Relaxed point defects in W15Li13N28 (R3)

Each is one defect in a periodic cell, named by the atoms that it adds and removes. Nearby atoms may have rearranged, and its site needn't be the most stable one. Unless it was free, the lattice is the bulk crystal's, which may come from another functional.

One N vacancy (Li39N83W45), relaxed in r2SCAN:
167
Lattice="-3.8292 2.2108 10.5786 11.4877 -6.6324 0 26.8046 -2.2108 -10.5786" pbc="T T T"
W 26.78 -2.251 -10.438
N 31.725 -5.685 -9.189
N 28.993 -4.735 -9.188
W 33.93 -8.202 -7.976
W 28.435 -6.309 -7.981
W 31.196 -7.23 -7.944
W 27.922 -3.502 -7.942
W 25.13 -2.528 -7.945
N 29.547 -7.587 -6.781
N 26.258 -3.78 -6.781
N 20.778 -1.902 -6.783
N 26.806 -6.632 -6.748
N 31.741 -5.694 -6.721
N 28.981 -4.744 -6.719
N 23.529 -2.824 -6.718
Li 14.871 -1.386 -5.333
Li 31.187 -7.262 -5.2
Li 28.494 -6.262 -5.229
Li 25.684 -5.323 -5.228
Li 22.969 -4.414 -5.191
Li 30.626 -4.424 -5.194
Li 20.26 -3.468 -5.206
Li 27.909 -3.487 -5.199
Li 17.521 -2.533 -5.227
Li 25.152 -2.536 -5.2
Li 22.448 -1.599 -5.212
N 25.179 -7.006 -3.853
N 22.418 -5.994 -3.876
N 30.093 -6.007 -3.86
N 16.955 -4.109 -3.885
N 24.62 -4.118 -3.861
N 21.882 -3.155 -3.869
N 19.155 -2.209 -3.87
N 26.805 -2.238 -3.862
N 32.835 -6.937 -3.836
N 19.693 -5.05 -3.848
N 27.349 -5.083 -3.82
N 16.352 -1.322 -3.831
N 24.075 -1.264 -3.838
W 19.129 -6.613 -2.691
W 26.812 -6.636 -2.676
W 34.47 -6.639 -2.674
W 16.408 -5.671 -2.625
W 24.038 -5.656 -2.622
W 31.746 -5.676 -2.626
W 29.01 -4.765 -2.614
W 21.346 -4.735 -2.63
W 18.63 -3.779 -2.631
W 26.223 -3.801 -2.615
W 16.018 -2.913 -2.604
W 23.503 -2.847 -2.626
W 20.807 -1.912 -2.631
W 12.952 -1.78 -2.644
W 10.361 -0.898 -2.632
W 18.092 -0.944 -2.624
N 14.181 -3.065 -1.954
N 14.752 -6.018 -1.378
N 22.406 -5.983 -1.395
N 30.105 -6.014 -1.398
N 16.98 -4.072 -1.367
N 24.606 -4.116 -1.395
N 21.881 -3.157 -1.402
N 11.466 -2.175 -1.379
N 19.169 -2.212 -1.4
N 26.803 -2.232 -1.396
N 12.035 -5.124 -1.31
N 19.664 -5.119 -1.31
N 27.329 -5.147 -1.293
N 8.683 -1.185 -1.315
N 16.357 -1.211 -1.313
N 24.015 -1.217 -1.303
N 6.083 -0.289 -1.317
N 13.75 -0.288 -1.32
N 21.431 -0.302 -1.298
Li 16.271 -5.708 0.086
Li 31.57 -5.668 0.063
Li 23.904 -5.649 0.056
Li 21.423 -4.597 0.052
Li 29.092 -4.588 0.066
Li 10.897 -3.649 0.079
Li 18.629 -3.642 0.066
Li 26.237 -3.636 0.074
Li 8.268 -2.987 0.057
Li 23.594 -2.994 0.055
Li 16.071 -2.944 0.142
Li 5.356 -1.995 0.061
Li 20.674 -1.997 0.06
Li 12.927 -1.88 0.115
Li 2.864 -1.038 0.073
Li 10.494 -0.98 0.063
Li 18.222 -0.992 0.064
W 7.653 0.006 0.135
Li 13.708 -4.736 0.151
W 15.331 0.027 0.168
N 13.097 -6.339 1.269
N 20.757 -6.319 1.26
N 28.428 -6.321 1.265
N 10.413 -5.395 1.262
N 18.07 -5.383 1.265
N 25.728 -5.382 1.266
N 15.319 -4.416 1.341
N 14.776 -1.556 1.252
N 22.431 -1.566 1.27
N 7.115 -1.549 1.26
N 7.661 -4.42 1.371
N 22.975 -4.417 1.371
N 12.581 -3.473 1.356
N 20.238 -3.473 1.391
N 9.844 -2.521 1.38
N 17.524 -2.516 1.39
N 4.377 -0.637 1.384
N 12.033 -0.623 1.38
N 19.7 -0.632 1.393
W 14.781 -5.992 2.592
W 22.435 -5.995 2.586
W 12.051 -5.022 2.618
W 19.708 -5.02 2.63
W 9.291 -4.097 2.598
W 16.948 -4.098 2.593
W 6.566 -3.17 2.595
W 14.224 -3.168 2.575
W 21.881 -3.171 2.6
W 3.83 -2.211 2.635
W 11.485 -2.207 2.614
W 19.149 -2.207 2.641
W 8.775 -1.289 2.614
W 16.431 -1.291 2.632
W 5.98 -0.316 2.626
W 13.641 -0.32 2.631
N 10.409 -5.369 3.793
N 18.062 -5.372 3.793
N 7.662 -4.417 3.831
N 15.316 -4.416 3.812
N 12.598 -3.482 3.835
N 7.111 -1.567 3.792
N 14.766 -1.573 3.789
N 1.634 0.314 3.795
N 9.294 0.306 3.797
N 20.253 -3.487 3.858
N 9.838 -2.521 3.856
N 17.492 -2.531 3.854
N 4.38 -0.614 3.853
N 12.027 -0.619 3.854
Li 19.671 -5.028 5.337
Li 9.304 -4.102 5.343
Li 14.261 -3.192 5.339
Li 11.646 -2.415 5.276
Li 8.518 -1.337 5.254
Li 12.052 -5.127 5.361
Li 16.967 -4.074 5.351
Li 6.493 -3.195 5.351
Li 5.946 -0.31 5.365
Li 3.282 0.601 5.353
N 13.666 -4.752 6.737
N 10.94 -3.792 6.707
N 8.255 -2.797 6.743
N 5.476 -1.89 6.717
N 2.729 -0.966 6.719
N 7.667 -0.017 6.693
N 4.906 0.95 6.737
W 4.366 -0.634 7.948
W 1.635 0.291 7.944
W 9.875 -2.676 7.979
W 7.081 -1.586 7.959
W -1.078 1.225 7.955
N 5.475 -1.885 9.18
N 2.734 -0.954 9.172
